Relaxed point defects in K2Au3 (R-3m)

Each is one defect in a periodic cell, named by the atoms that it adds and removes. Nearby atoms may have rearranged, and its site needn't be the most stable one. Unless it was free, the lattice is the bulk crystal's, which may come from another functional.

One interstitial Na atom (Au9K6Na), relaxed in r2SCAN with the lattice free:
16
Lattice="2.811 4.8687 0 2.811 -4.8687 0 0 0 -15.1778" pbc="T T T"
Au 2.807 0.002 -15.172
Au 1.41 2.422 -15.172
Au 4.204 2.422 -15.172
K 2.807 4.861 -13.403
Na 2.807 -1.63 -12.664
K 2.807 1.615 -11.924
Au 2.807 -3.263 -10.155
Au 1.393 -0.814 -10.155
Au 4.221 -0.814 -10.155
K 2.807 1.615 -8.169
K 2.807 -1.63 -6.953
Au 1.402 0.804 -5.075
Au 4.212 0.804 -5.075
Au 2.807 3.238 -5.075
K 2.807 -1.63 -3.197
K 2.807 4.861 -1.981
